Relaxed structures: Fm-3m Co(110) on P63/mmc MoTe2(0001)

5 cells of Co(110) on 4 of MoTe2(0001), with [001] along [11-20]; the film is strained by +1.2% and −0.8% in the plane and −0.2% along its normal. The learned potential PET-MAD placed the film on the substrate, for up to three pairs of terminations. DFT then relaxed up to 6 Å on each side of the interface, with the rest of the substrate held and the rest of the film rigid, and the same atoms of each slab alone.

The interface (Co50Mo16Te32), relaxed in r2SCAN+rVV10:
98
Lattice="3.5458 0 0 0 12.2831 0 0 0 51.2" pbc="T T F"
Te 1.768 1.024 6.586
Te 3.541 4.094 6.586
Te 1.768 7.165 6.586
Te 3.541 10.236 6.586
Mo 3.539 2.048 8.376
Mo 1.766 5.119 8.376
Mo 3.539 8.19 8.376
Mo 1.766 11.26 8.376
Te 1.767 1.024 10.17
Te 3.54 4.094 10.17
Te 1.767 7.165 10.17
Te 3.54 10.236 10.17
Te 0 2.047 13.648
Te 1.773 5.118 13.648
Te 0 8.189 13.648
Te 1.773 11.259 13.648
Mo 1.773 1.024 15.443
Mo 0 4.094 15.443
Mo 1.773 7.165 15.443
Mo 0 10.236 15.443
Te 0 2.047 17.238
Te 1.773 5.118 17.238
Te 0 8.189 17.238
Te 1.773 11.259 17.238
Te 1.773 1.024 20.767
Te 0 4.094 20.767
Te 1.773 7.165 20.767
Te 0 10.236 20.767
Mo 0 2.047 22.563
Mo 1.773 5.118 22.563
Mo 0 8.189 22.563
Mo 1.773 11.259 22.563
Te 1.773 1.024 24.358
Te 0 4.094 24.358
Te 1.773 7.165 24.358
Te 0 10.236 24.358
Te 0.012 2.052 27.738
Te 1.784 5.11 27.732
Te 1.784 11.213 27.733
Te 0.011 8.175 27.81
Mo 1.785 0.965 29.496
Mo 0.012 4.129 29.527
Mo 1.785 7.095 29.576
Mo 0.011 10.274 29.564
Te 0.012 2.022 31.235
Te 0.012 8.169 31.313
Te 1.785 5.093 31.434
Te 1.784 11.305 31.418
Co 0.023 4.443 33.566
Co 0.022 6.861 33.636
Co 0.024 11.787 33.623
Co 0.022 1.965 33.687
Co 0.023 9.369 33.654
Co 1.796 0.753 34.786
Co 1.796 3.189 34.769
Co 1.796 5.67 34.751
Co 1.796 8.11 34.782
Co 1.796 10.552 34.771
Co 0.023 4.426 35.989
Co 0.023 6.885 36.026
Co 0.023 9.341 36.033
Co 0.023 11.796 36.018
Co 0.023 1.974 36.052
Co 1.796 0.744 37.241
Co 1.796 3.2 37.231
Co 1.796 5.654 37.22
Co 1.796 8.112 37.235
Co 1.796 10.571 37.233
Co 0.023 1.973 38.481
Co 0.023 4.43 38.461
Co 0.023 6.884 38.469
Co 0.023 9.341 38.473
Co 0.023 11.798 38.472
Co 1.796 0.744 39.703
Co 1.796 3.2 39.703
Co 1.796 5.657 39.703
Co 1.796 8.113 39.703
Co 1.796 10.57 39.703
Co 0.023 1.972 40.938
Co 0.023 4.428 40.938
Co 0.023 6.885 40.938
Co 0.023 9.342 40.938
Co 0.023 11.798 40.938
Co 1.796 0.744 42.173
Co 1.796 3.2 42.173
Co 1.796 5.657 42.173
Co 1.796 8.113 42.173
Co 1.796 10.57 42.173
Co 0.023 1.972 43.408
Co 0.023 4.428 43.408
Co 0.023 6.885 43.408
Co 0.023 9.342 43.408
Co 0.023 11.798 43.408
Co 1.796 0.744 44.644
Co 1.796 3.2 44.644
Co 1.796 5.657 44.644
Co 1.796 8.113 44.644
Co 1.796 10.57 44.644

The strained slab of Fm-3m Co(110) alone (Co50), relaxed in r2SCAN+rVV10:
50
Lattice="3.5458 0 0 0 12.2831 0 0 0 25.6" pbc="T T F"
Co 0.014 1.98 7.403
Co 0.014 4.437 7.403
Co 0.014 6.894 7.403
Co 0.014 9.35 7.403
Co 0.014 11.807 7.403
Co 1.787 0.751 8.459
Co 1.787 3.208 8.459
Co 1.787 5.665 8.459
Co 1.787 8.121 8.459
Co 1.787 10.578 8.459
Co 0.014 1.98 9.725
Co 0.014 4.436 9.725
Co 0.014 6.893 9.725
Co 0.014 9.35 9.725
Co 0.014 11.806 9.725
Co 1.787 0.751 10.943
Co 1.787 3.208 10.943
Co 1.787 5.665 10.943
Co 1.787 8.121 10.943
Co 1.787 10.578 10.943
Co 0.014 1.98 12.186
Co 0.014 4.436 12.186
Co 0.014 6.893 12.186
Co 0.014 9.349 12.186
Co 0.014 11.806 12.186
Co 1.787 0.751 13.418
Co 1.787 3.208 13.418
Co 1.787 5.665 13.418
Co 1.787 8.121 13.418
Co 1.787 10.578 13.418
Co 0.014 1.98 14.653
Co 0.014 4.436 14.653
Co 0.014 6.893 14.653
Co 0.014 9.349 14.653
Co 0.014 11.806 14.653
Co 1.787 0.751 15.888
Co 1.787 3.208 15.888
Co 1.787 5.665 15.888
Co 1.787 8.121 15.888
Co 1.787 10.578 15.888
Co 0.014 1.98 17.123
Co 0.014 4.436 17.123
Co 0.014 6.893 17.123
Co 0.014 9.349 17.123
Co 0.014 11.806 17.123
Co 1.787 0.751 18.358
Co 1.787 3.208 18.358
Co 1.787 5.665 18.358
Co 1.787 8.121 18.358
Co 1.787 10.578 18.358
